Relaxed surfaces of InN (P63mc)

Miller indices refer to the conventional cell with roughly a = 3.5 Å, c = 17.3 Å. A slab's termination, or an adsorbate's site, needn't be the most stable one. Unless it was free, the lattice is the bulk crystal's, which may come from another functional.

A (11-20) slab (36 In and 36 N atoms), relaxed in r2SCAN:
72
Lattice="6.1289 0 0 0 17.2725 0 0 0 23.1863" pbc="T T F"
N 5.073 5.039 7.124
N 1.057 7.896 7.119
N 1.056 13.675 7.124
N 5.072 16.532 7.119
N 2.971 2.127 7.151
N 3.157 10.763 7.151
In 4.844 3.001 7.332
In 1.285 11.637 7.332
In 3.2 0.09 7.386
In 0.825 5.858 7.353
In 2.929 8.726 7.386
In 5.303 14.494 7.353
N 6.052 2.146 8.913
In 1.955 2.848 8.891
N 2.031 5.011 8.927
In 4.057 5.748 8.9
N 4.146 7.902 8.944
In 0.045 8.632 8.882
N 0.077 10.783 8.913
In 4.174 11.485 8.891
N 4.098 13.647 8.927
In 2.072 14.384 8.9
N 1.983 16.538 8.944
In 6.084 17.268 8.882
N 2.993 2.149 10.702
In 5.042 2.857 10.721
N 5.089 5.027 10.698
In 1.01 5.738 10.724
N 1.064 7.909 10.69
In 3.111 8.622 10.739
N 3.135 10.786 10.702
In 1.087 11.493 10.721
N 1.04 13.664 10.698
In 5.119 14.374 10.724
N 5.065 16.545 10.69
In 3.018 17.259 10.739
In 0.047 8.622 12.447
In 6.082 17.259 12.447
N 6.058 2.149 12.484
In 1.978 2.857 12.466
N 2.024 5.027 12.488
In 4.074 5.738 12.462
N 4.128 7.909 12.497
N 0.071 10.786 12.484
In 4.151 11.493 12.466
N 4.105 13.664 12.488
In 2.055 14.374 12.462
N 2.001 16.545 12.497
N 1.082 7.902 14.242
N 5.047 16.538 14.242
N 2.987 2.146 14.273
In 5.019 2.848 14.295
N 5.096 5.011 14.259
In 0.992 5.748 14.286
In 3.11 8.632 14.305
N 3.141 10.783 14.273
In 1.11 11.485 14.295
N 1.033 13.647 14.259
In 5.136 14.384 14.286
In 3.019 17.268 14.305
In 0.135 0.09 15.8
In 3.89 5.858 15.833
In 5.994 8.726 15.8
In 2.239 14.494 15.833
In 1.78 3.001 15.854
In 4.349 11.637 15.854
N 6.036 2.127 16.035
N 0.093 10.763 16.035
N 2.008 5.039 16.062
N 4.121 7.896 16.067
N 4.121 13.675 16.062
N 2.008 16.532 16.067

A (21-30) slab (54 In and 54 N atoms), relaxed in r2SCAN:
108
Lattice="9.362 0 0 0 17.2725 0 0 0 24.7642" pbc="T T F"
N 9.32 2.13 7.094
In 0.146 0.13 7.39
N 2.027 5.073 7.476
N 1.988 16.489 7.501
In 1.729 3.059 7.638
In 2.228 14.478 7.771
N 4.114 7.924 7.921
N 4.098 13.646 7.922
In 3.813 5.883 8.075
In 4.308 11.61 8.18
N 5.96 2.156 8.282
N 6.175 10.754 8.394
In 7.9 2.99 8.463
In 6.074 0.15 8.559
In 5.896 8.703 8.584
N 7.979 16.46 8.599
N 8.023 5.062 8.705
In 0.578 5.892 8.886
N 0.687 13.563 9.015
In 8.117 14.407 8.99
N 0.723 7.993 9.127
In 2.682 0.017 9.392
N 2.636 2.153 9.402
In 2.7 8.589 9.416
In 0.827 11.473 9.404
N 2.795 10.773 9.484
In 4.638 2.89 9.762
N 4.653 16.517 9.848
N 4.692 5.039 9.864
In 4.724 14.37 9.87
In 6.719 5.733 10.182
In 6.778 11.442 10.326
N 6.703 13.62 10.309
N 6.766 7.903 10.36
N 8.642 2.15 10.51
In 8.688 0.023 10.646
In 8.794 8.577 10.654
N 8.766 10.762 10.757
In 1.263 2.903 10.931
N 1.329 5.057 10.941
N 1.319 16.516 10.936
In 1.386 14.371 11.096
In 3.315 5.753 11.389
N 3.405 7.923 11.434
N 3.38 13.646 11.423
In 3.438 11.475 11.511
N 5.284 2.148 11.752
In 5.302 17.259 11.824
In 5.393 8.611 11.885
N 5.432 10.779 11.898
In 7.309 2.859 12.03
N 7.321 16.528 12.105
N 7.337 5.019 12.197
In 7.354 14.369 12.3
In 0.002 5.733 12.464
N 0.018 13.656 12.567
N 0.035 7.892 12.659
In 0.047 11.495 12.734
N 1.924 2.142 12.866
In 2.054 8.623 12.94
In 1.963 17.247 12.879
N 2.072 10.784 13.012
In 3.918 2.838 13.254
N 3.976 5.01 13.341
N 3.951 16.559 13.33
In 4.041 14.389 13.375
In 5.969 5.735 13.668
N 6.037 7.88 13.828
In 6.093 11.539 13.833
N 6.027 13.694 13.824
N 7.952 2.125 14.007
In 8.03 8.66 14.118
In 7.924 17.213 14.11
N 8.076 10.786 14.254
In 0.578 2.806 14.438
N 0.59 16.539 14.404
N 0.653 4.984 14.455
In 0.637 14.37 14.582
In 2.632 5.734 14.894
N 2.703 7.88 14.916
N 2.664 13.675 14.9
In 2.718 11.526 15.002
N 4.561 2.137 15.281
In 4.655 17.226 15.348
In 6.529 2.837 15.36
In 4.674 8.653 15.372
N 4.72 10.79 15.363
N 6.633 16.63 15.637
N 6.669 4.927 15.749
In 8.6 5.771 15.775
In 6.778 14.529 15.878
N 8.695 13.699 16.059
In 1.46 0.067 16.18
N 8.739 7.824 16.165
In 1.282 8.787 16.205
In 8.817 11.627 16.301
N 1.18 2.118 16.37
N 1.396 10.793 16.482
In 3.048 2.974 16.584
In 3.543 14.519 16.689
N 3.258 5.009 16.842
N 3.242 16.56 16.843
In 5.128 5.842 16.993
In 5.627 11.695 17.126
N 5.368 7.852 17.263
N 5.329 13.71 17.288
In 7.21 8.766 17.375
N 7.398 10.767 17.67

A (10-10) slab (24 In and 24 N atoms), relaxed in r2SCAN:
48
Lattice="3.5385 0 0 0 17.2725 0 0 0 26.5977" pbc="T T F"
N 0 2.188 7.105
In 0 0.209 7.383
In 1.769 3.057 7.913
N 1.769 16.437 8.047
N 1.769 5.094 8.292
In 1.769 14.399 8.465
In 0 5.954 8.996
N 0 13.472 9.142
N 0 8.083 9.321
In 0 11.327 9.521
N 1.769 2.165 10.066
In 1.769 0.061 10.216
In 1.769 8.521 10.315
N 1.769 10.75 10.429
In 0 2.959 11.017
N 0 16.472 11.102
N 0 5.096 11.197
In 0 14.341 11.363
In 1.769 5.757 12.182
N 1.769 13.625 12.302
N 1.769 7.913 12.444
In 1.769 11.469 12.52
N 0 2.143 13.1
In 0 17.25 13.194
In 0 8.613 13.404
N 0 10.779 13.498
In 1.769 2.832 14.078
N 1.769 16.549 14.154
N 1.769 4.989 14.296
In 1.769 14.393 14.416
In 0 5.705 15.235
N 0 13.732 15.4
N 0 7.836 15.495
In 0 11.595 15.581
N 1.769 2.114 16.169
In 1.769 17.157 16.282
In 1.769 8.698 16.382
N 1.769 10.801 16.531
In 0 2.691 17.076
N 0 16.719 17.277
N 0 4.835 17.455
In 0 14.59 17.602
In 1.769 5.762 18.132
N 1.769 13.73 18.306
N 1.769 7.801 18.551
In 1.769 11.694 18.685
In 0 8.846 19.215
N 0 10.824 19.492

A (11-21) slab (36 In and 36 N atoms), relaxed in r2SCAN with the first 28 atoms held:
72
Lattice="6.1289 0 0 3.0644 17.3628 0 0 0 24.6793" pbc="T T F"
N 4.086 13.248 10.396
In 8.172 13.96 10.469
N 8.172 16.117 10.69
In 6.129 16.825 10.763
N 3.064 1.614 10.983
In 5.107 2.32 11.055
N 5.107 4.477 11.276
In 1.021 5.188 11.349
N 7.15 7.345 11.57
In 3.064 8.054 11.643
N 3.064 10.205 11.863
In 7.15 10.911 11.935
N 7.15 13.068 12.156
In 5.107 13.779 12.229
N 5.107 15.936 12.45
In 3.064 16.645 12.523
N 6.129 1.434 12.743
In 2.043 2.14 12.815
N 2.043 4.297 13.036
In 4.086 5.008 13.109
N 4.086 7.165 13.33
In 6.129 7.874 13.403
N 6.129 10.025 13.623
In 4.086 10.731 13.695
N 4.086 12.888 13.916
In 8.172 13.599 13.989
N 8.172 15.756 14.21
In 6.129 16.465 14.283
N 5.163 0.199 7.086
In 3.112 0.013 7.387
N 2.89 2.081 7.451
In 5.015 2.44 7.586
N 5.144 4.571 7.713
In 6.941 5.548 7.988
N 7.132 7.625 7.994
In 2.876 8.426 8.349
N 3.106 10.491 8.343
In 7.374 11.359 8.595
N 7.188 13.425 8.606
N 5.068 16.254 8.843
In 5.29 14.161 8.904
In 3.027 17.036 8.936
N 6.177 1.78 9.341
In 2.011 2.548 9.299
N 2.059 4.686 9.523
In 4.11 5.276 9.483
N 4.117 7.454 9.794
In 6.131 8.204 9.819
N 6.15 10.363 10.075
In 4.122 11.066 10.132
N 3.054 1.246 14.529
In 5.082 1.954 14.602
N 5.12 4.114 14.818
In 1.019 4.829 14.897
N 7.193 6.99 15.103
In 3.098 7.69 15.212
N 3.098 9.847 15.432
In 7.177 10.49 15.464
N 7.085 12.682 15.669
In 5.075 13.509 15.803
In 3.266 16.454 15.85
N 5.14 15.582 15.964
In 1.849 1.945 16.18
N 6.089 1.085 16.283
In 3.914 4.788 16.464
N 2.03 3.958 16.602
In 5.992 7.626 16.749
N 4.106 6.805 16.908
In 4.329 10.495 17.077
N 6.216 9.65 17.179
In 8.281 13.053 17.338
N 4.116 12.532 17.52
